Relaxed structures: Fr4AuCl3

One point defect at a time was put into Fr4AuCl3: Cl-on-Au antisite; Fr vacancy (next to 1 Au and 5 Cl); Fr interstitial. The perfect cell has 32 atoms. Its lattice was held, and the atoms relaxed.

Fr4AuCl3 (Cmmm), relaxed in r2SCAN+D4:
{"group": "Cmmm", "cell": {"a": 10.154, "b": 14.325, "c": 5.056}, "sites": [["Au", "2c", 0, 0.5, 0.5], ["Cl", "2d", 0, 0, 0.5], ["Cl", "4e", 0.25, 0.25, 0], ["Fr", "4g", 0.2437, 0, 0], ["Fr", "4j", 0, 0.2474, 0.5]]}

A neutral Cl-on-Au antisite in Fr4AuCl3 (Cmmm), 32-atom cell, relaxed in r2SCAN:
{"group": "Immm", "cell": {"a": 10.22, "b": 14.416, "c": 20.348}, "sites": [["Au", "2b", 0, 0.5, 0.5], ["Au", "4j", 0, 0.5, 0.2503], ["Cl", "2a", 0, 0, 0], ["Cl", "2c", 0, 0, 0.5], ["Cl", "2d", 0, 0.5, 0], ["Cl", "4i", 0, 0, 0.2523], ["Cl", "16o", 0.2492, 0.2501, 0.1248], ["Fr", "4g", 0, 0.2508, 0], ["Fr", "4h", 0, 0.2476, 0.5], ["Fr", "8l", 0, 0.2467, 0.2507], ["Fr", "8m", 0.2422, 0, 0.1254], ["Fr", "8m", 0.2484, 0, 0.3771]]}

A neutral Cl-on-Au antisite in Fr4AuCl3 (Cmmm), 32-atom cell, relaxed in PBEsol:
{"group": "Immm", "cell": {"a": 10.029, "b": 14.141, "c": 19.963}, "sites": [["Au", "2b", 0, 0.5, 0.5], ["Au", "4j", 0, 0.5, 0.2501], ["Cl", "2a", 0, 0, 0], ["Cl", "2c", 0, 0, 0.5], ["Cl", "2d", 0, 0.5, 0], ["Cl", "4i", 0, 0, 0.2514], ["Cl", "16o", 0.2496, 0.2501, 0.1249], ["Fr", "4g", 0, 0.2508, 0], ["Fr", "4h", 0, 0.2485, 0.5], ["Fr", "8l", 0, 0.2479, 0.2504], ["Fr", "8m", 0.2444, 0, 0.1252], ["Fr", "8m", 0.2489, 0, 0.3764]]}

A neutral Cl-on-Au antisite in Fr4AuCl3 (Cmmm), 32-atom cell, relaxed in r2SCAN+D4:
{"group": "Immm", "cell": {"a": 10.154, "b": 14.325, "c": 20.223}, "sites": [["Au", "2d", 0, 0.5, 0], ["Au", "4j", 0, 0.5, 0.2497], ["Cl", "2a", 0, 0, 0], ["Cl", "2b", 0, 0.5, 0.5], ["Cl", "2c", 0, 0, 0.5], ["Cl", "4i", 0, 0, 0.2477], ["Cl", "16o", 0.2492, 0.2501, 0.3751], ["Fr", "4g", 0, 0.2477, 0], ["Fr", "4h", 0, 0.2508, 0.5], ["Fr", "8l", 0, 0.2468, 0.2493], ["Fr", "8m", 0.2423, 0, 0.3746], ["Fr", "8m", 0.2485, 0, 0.1229]]}

A neutral Fr vacancy (next to 1 Au and 5 Cl) in Fr4AuCl3 (Cmmm), 32-atom cell, spin-polarized, relaxed in r2SCAN:
{"group": "Imm2", "cell": {"a": 10.22, "b": 20.348, "c": 14.416}, "sites": [["Au", "2a", 0, 0, 0.5024], ["Au", "2b", 0, 0.5, 0.5004], ["Au", "4d", 0, 0.2507, 0.4989], ["Cl", "2a", 0, 0, 0.0166], ["Cl", "2b", 0, 0.5, 0.9996], ["Cl", "4d", 0, 0.25, 0.9978], ["Cl", "8e", 0.2316, 0.3658, 0.2488], ["Cl", "8e", 0.2453, 0.377, 0.7508], ["Fr", "2a", 0, 0, 0.2527], ["Fr", "2b", 0, 0.5, 0.2469], ["Fr", "2b", 0, 0.5, 0.7529], ["Fr", "4d", 0, 0.2416, 0.245], ["Fr", "4d", 0, 0.2459, 0.752], ["Fr", "8e", 0.2373, 0.1223, 0.9925], ["Fr", "8e", 0.2404, 0.3749, 0.0052]]}

A neutral Fr vacancy (next to 1 Au and 5 Cl) in Fr4AuCl3 (Cmmm), 32-atom cell, spin-polarized, relaxed in PBEsol:
{"group": "Imm2", "cell": {"a": 10.029, "b": 19.963, "c": 14.141}, "sites": [["Au", "2a", 0, 0, 0.4976], ["Au", "2b", 0, 0.5, 0.5], ["Au", "4d", 0, 0.2509, 0.4995], ["Cl", "2a", 0, 0, 0.016], ["Cl", "2b", 0, 0.5, 0.9998], ["Cl", "4d", 0, 0.25, 0.9979], ["Cl", "8e", 0.2323, 0.3662, 0.2491], ["Cl", "8e", 0.2451, 0.3769, 0.7505], ["Fr", "2a", 0, 0, 0.2531], ["Fr", "2b", 0, 0.5, 0.2479], ["Fr", "2b", 0, 0.5, 0.7518], ["Fr", "4d", 0, 0.2425, 0.2468], ["Fr", "4d", 0, 0.2458, 0.7511], ["Fr", "8e", 0.2393, 0.1224, 0.9932], ["Fr", "8e", 0.2435, 0.3753, 0.0051]]}

A neutral Fr vacancy (next to 1 Au and 5 Cl) in Fr4AuCl3 (Cmmm), 32-atom cell, spin-polarized, relaxed in r2SCAN+D4:
{"group": "Imm2", "cell": {"a": 10.154, "b": 20.223, "c": 14.325}, "sites": [["Au", "2a", 0, 0, 0.4993], ["Au", "2b", 0, 0.5, 0.4949], ["Au", "4d", 0, 0.2492, 0.5014], ["Cl", "2a", 0, 0, 0.0009], ["Cl", "2b", 0, 0.5, 0.9835], ["Cl", "4d", 0, 0.2498, 0.0022], ["Cl", "8e", 0.2328, 0.1334, 0.7513], ["Cl", "8e", 0.2453, 0.1231, 0.2494], ["Fr", "2a", 0, 0, 0.2473], ["Fr", "2a", 0, 0, 0.753], ["Fr", "2b", 0, 0.5, 0.7461], ["Fr", "4d", 0, 0.2542, 0.2484], ["Fr", "4d", 0, 0.2579, 0.755], ["Fr", "8e", 0.2377, 0.3776, 0.0072], ["Fr", "8e", 0.2411, 0.125, 0.9952]]}

A neutral Fr interstitial in Fr4AuCl3 (Cmmm), 32-atom cell, spin-polarized, relaxed in r2SCAN:
{"group": "Imm2", "cell": {"a": 10.22, "b": 20.348, "c": 14.416}, "sites": [["Au", "4d", 0, 0.126, 0.49], ["Au", "4d", 0, 0.3767, 0.5114], ["Cl", "4c", 0.2089, 0, 0.2503], ["Cl", "4c", 0.2378, 0, 0.7396], ["Cl", "4d", 0, 0.133, 0.9858], ["Cl", "4d", 0, 0.3762, 0.005], ["Cl", "8e", 0.2364, 0.2629, 0.254], ["Fr", "2b", 0, 0.5, 0.664], ["Fr", "4c", 0.2174, 0, 0.9801], ["Fr", "4c", 0.248, 0.5, 0.993], ["Fr", "4d", 0, 0.1219, 0.739], ["Fr", "4d", 0, 0.1343, 0.2385], ["Fr", "4d", 0, 0.3317, 0.7777], ["Fr", "4d", 0, 0.386, 0.2522], ["Fr", "8e", 0.2498, 0.2498, 0.5052]]}

A neutral Fr interstitial in Fr4AuCl3 (Cmmm), 32-atom cell, spin-polarized, relaxed in PBEsol:
{"group": "Imm2", "cell": {"a": 10.029, "b": 19.963, "c": 14.141}, "sites": [["Au", "4d", 0, 0.1262, 0.4906], ["Au", "4d", 0, 0.3767, 0.5105], ["Cl", "4c", 0.2096, 0, 0.2506], ["Cl", "4c", 0.2386, 0, 0.7401], ["Cl", "4d", 0, 0.133, 0.9864], ["Cl", "4d", 0, 0.3761, 0.0053], ["Cl", "8e", 0.2371, 0.2624, 0.2536], ["Fr", "2b", 0, 0.5, 0.6621], ["Fr", "4c", 0.2179, 0, 0.98], ["Fr", "4c", 0.2496, 0.5, 0.9934], ["Fr", "4d", 0, 0.1219, 0.7383], ["Fr", "4d", 0, 0.1341, 0.2398], ["Fr", "4d", 0, 0.3328, 0.777], ["Fr", "4d", 0, 0.3852, 0.2528], ["Fr", "8e", 0.2484, 0.2499, 0.5049]]}

A neutral Fr interstitial in Fr4AuCl3 (Cmmm), 32-atom cell, spin-polarized, relaxed in r2SCAN+D4:
{"group": "Imm2", "cell": {"a": 10.154, "b": 20.223, "c": 14.325}, "sites": [["Au", "4d", 0, 0.1259, 0.5109], ["Au", "4d", 0, 0.3766, 0.4883], ["Cl", "4c", 0.2073, 0, 0.7498], ["Cl", "4c", 0.2373, 0, 0.2608], ["Cl", "4d", 0, 0.1333, 0.0149], ["Cl", "4d", 0, 0.3764, 0.9942], ["Cl", "8e", 0.2355, 0.2634, 0.7457], ["Fr", "2b", 0, 0.5, 0.3351], ["Fr", "4c", 0.2177, 0, 0.0198], ["Fr", "4c", 0.248, 0.5, 0.0074], ["Fr", "4d", 0, 0.1221, 0.2616], ["Fr", "4d", 0, 0.1347, 0.7623], ["Fr", "4d", 0, 0.3315, 0.222], ["Fr", "4d", 0, 0.3866, 0.7472], ["Fr", "8e", 0.2497, 0.2496, 0.4945]]}
